Relaxed structures from a DFT study of B on Si's site next to interstitial Cr in Si (Fd-3m)

They can include metastable forms, forms that only their symmetry keeps from distorting, and reference structures, such as a clean host or a free molecule. Many lattices were held, and may come from another functional. Learned potentials proposed many of the starting structures, and made any amorphous part.

A supercell with the defect (1 B, 1 Cr and 215 Si atoms, charge +1, net moment 4 μB), relaxed in HSE06:
217
Lattice="16.3327 0 0 0 0 16.3327 0 -16.3327 0" pbc="T T T"
Si 0.682 -15.652 0.685
Si 6.122 -15.654 0.675
Si 11.574 -15.657 0.685
Si 3.411 -12.925 0.688
Si 8.847 -12.933 0.681
Si 14.294 -12.937 0.68
Si 0.684 -10.2 0.685
Si 6.127 -10.207 0.682
Si 11.572 -10.208 0.678
Si 3.402 -7.483 0.685
Si 8.847 -7.487 0.681
Si 14.294 -7.483 0.667
Si 0.682 -4.764 0.68
Si 6.123 -4.763 0.684
Si 11.566 -4.771 0.686
Si 3.404 -2.042 0.681
Si 8.84 -2.045 0.687
Si 14.293 -2.043 0.685
Si 4.768 -14.294 2.043
Si 10.21 -14.291 2.042
Si 15.653 -14.293 2.045
Si 2.042 -11.566 2.044
Si 7.487 -11.57 2.041
Si 12.931 -11.57 2.039
Si 4.764 -8.845 2.042
Si 10.209 -8.848 2.04
Si 15.654 -8.836 2.047
Si 2.041 -6.121 2.046
Si 7.485 -6.125 2.042
Si 12.934 -6.13 2.039
Si 4.761 -3.401 2.046
Si 10.207 -3.403 2.044
Si 15.656 -3.405 2.044
Si 2.042 -0.685 2.044
Si 7.478 -0.68 2.05
Si 12.933 -0.683 2.046
Si 3.402 -15.653 3.404
Si 8.853 -15.654 3.406
Si 14.294 -15.655 3.405
Si 0.682 -12.93 3.405
Si 6.126 -12.929 3.402
Si 11.571 -12.929 3.402
Si 3.403 -10.204 3.405
Si 8.846 -10.207 3.401
Si 14.294 -10.21 3.403
Si 0.679 -7.47 3.417
Si 6.123 -7.484 3.404
Si 11.568 -7.485 3.4
Si 3.398 -4.758 3.41
Si 8.843 -4.763 3.405
Si 14.293 -4.767 3.403
Si 0.679 -2.042 3.407
Si 6.11 -2.038 3.417
Si 11.571 -2.044 3.405
Si 2.044 -14.291 4.763
Si 7.485 -14.293 4.76
Si 12.933 -14.292 4.761
Si 4.766 -11.566 4.762
Si 10.208 -11.567 4.761
Si 15.654 -11.576 4.772
Si 2.042 -8.841 4.766
Si 7.485 -8.845 4.763
Si 12.934 -8.842 4.759
Si 4.762 -6.122 4.765
Si 10.206 -6.125 4.763
Si 15.655 -6.103 4.788
Si 2.037 -3.398 4.776
Si 7.48 -3.4 4.767
Si 12.93 -3.408 4.761
Si 4.74 -0.681 4.787
Si 10.218 -0.682 4.772
Si 15.652 -0.682 4.769
Si 0.687 -15.655 6.125
Si 6.124 -15.652 6.125
Si 11.59 -15.653 6.135
Si 3.408 -12.93 6.121
Si 8.84 -12.925 6.117
Si 14.294 -12.949 6.135
Si 0.683 -10.206 6.124
Si 6.123 -10.204 6.125
Si 11.566 -10.198 6.117
Si 3.399 -7.477 6.129
Si 8.843 -7.483 6.125
Si 14.293 -7.484 6.129
Si 6.118 -4.759 6.129
Si 11.57 -4.768 6.122
Si 14.292 -2.051 6.123
Si 8.848 -2.042 6.124
Si 0.674 -4.726 6.163
Si 3.365 -2.035 6.163
Si 4.765 -14.291 7.484
Si 10.195 -14.303 7.467
Si 15.663 -14.314 7.5
Si 2.05 -11.566 7.478
Si 7.483 -11.567 7.485
Si 12.942 -11.555 7.466
Si 4.762 -8.841 7.486
Si 10.208 -8.841 7.486
Si 15.657 -8.847 7.49
Si 2.037 -6.113 7.49
Si 7.482 -6.121 7.487
Si 12.931 -6.123 7.487
Si 4.751 -3.398 7.491
Si 10.205 -3.409 7.479
Si 15.656 -3.342 7.542
Si 1.984 -0.681 7.544
Si 7.483 -0.684 7.484
Si 12.953 -0.69 7.499
Si 3.403 -15.655 8.839
Si 8.843 -15.653 8.846
Si 0.698 -12.94 8.83
Si 6.123 -12.929 8.845
Si 11.535 -12.893 8.791
Si 3.404 -10.207 8.845
Si 8.841 -10.2 8.843
Si 0.68 -7.479 8.849
Si 6.111 -7.471 8.848
Si 11.573 -7.484 8.848
Si 8.848 -4.764 8.846
Si 14.293 -4.754 8.842
Si 6.121 -2.042 8.848
Si 11.569 -2.046 8.831
Si 14.431 -15.793 8.881
Si 14.294 -10.213 8.851
Si 3.365 -4.726 8.854
Si 0.523 -1.885 9.005
Si 12.897 -14.294 10.09
Si 2.028 -14.314 10.197
Si 7.482 -14.293 10.206
Si 4.756 -11.576 10.206
Si 10.201 -11.563 10.213
Si 15.668 -11.591 10.193
Si 2.039 -8.848 10.204
Si 7.481 -8.836 10.207
Si 12.935 -8.847 10.208
Si 4.74 -6.103 10.206
Si 10.225 -6.11 10.207
Si 15.651 -6.115 10.209
Si 7.484 -3.405 10.205
Si 12.957 -3.364 10.194
Si 1.987 -3.343 10.205
Si 4.759 -0.681 10.208
Si 10.206 -0.695 10.193
B 15.665 -0.652 10.196
Si 0.647 -15.792 11.429
Si 14.425 -1.966 11.436
Cr 14.378 -15.693 11.483
Si 6.123 -15.655 11.566
Si 11.561 -15.662 11.556
Si 14.304 -12.963 11.556
Si 3.393 -12.948 11.566
Si 8.847 -12.937 11.566
Si 0.677 -10.213 11.566
Si 6.124 -10.21 11.566
Si 11.583 -10.218 11.565
Si 3.399 -7.484 11.567
Si 8.861 -7.482 11.566
Si 14.295 -7.483 11.566
Si 0.686 -4.754 11.567
Si 6.125 -4.767 11.568
Si 11.597 -4.739 11.567
Si 3.405 -2.051 11.569
Si 8.843 -2.043 11.567
Si 4.766 -14.291 12.927
Si 10.211 -14.294 12.933
Si 2.062 -11.555 12.918
Si 7.489 -11.57 12.928
Si 12.929 -11.601 12.931
Si 10.217 -8.852 12.928
Si 4.768 -8.842 12.926
Si 15.653 -8.848 12.924
Si 2.041 -6.123 12.93
Si 7.489 -6.13 12.927
Si 12.935 -6.12 12.925
Si 4.767 -3.408 12.93
Si 10.198 -3.415 12.92
Si 15.667 -3.363 12.903
Si 12.916 -0.771 12.943
Si 2.029 -0.689 12.907
Si 7.481 -0.684 12.928
Si 15.771 -14.293 12.963
Si 3.394 -15.653 14.27
Si 8.843 -15.657 14.287
Si 14.304 -15.661 14.298
Si 0.736 -12.893 14.326
Si 6.125 -12.93 14.29
Si 11.562 -12.937 14.298
Si 3.41 -10.198 14.294
Si 8.85 -10.208 14.289
Si 14.296 -10.219 14.278
Si 0.68 -7.484 14.288
Si 6.127 -7.485 14.292
Si 11.574 -7.485 14.287
Si 3.406 -4.768 14.291
Si 8.843 -4.77 14.293
Si 14.294 -4.739 14.264
Si 11.536 -2.083 14.324
Si 0.698 -2.046 14.291
Si 6.123 -2.045 14.29
Si 12.928 -14.294 15.649
Si 12.932 -8.854 15.643
Si 15.654 -6.11 15.636
Si 4.755 -0.682 15.642
Si 2.061 -14.303 15.665
Si 7.486 -14.291 15.651
Si 4.767 -11.566 15.651
Si 10.206 -11.568 15.655
Si 15.647 -11.563 15.66
Si 2.042 -8.841 15.653
Si 7.488 -8.847 15.651
Si 4.765 -6.125 15.655
Si 10.209 -6.129 15.651
Si 2.049 -3.409 15.656
Si 7.483 -3.403 15.653
Si 12.94 -3.416 15.663
Si 10.199 -0.672 15.661
Si 15.668 -0.695 15.653
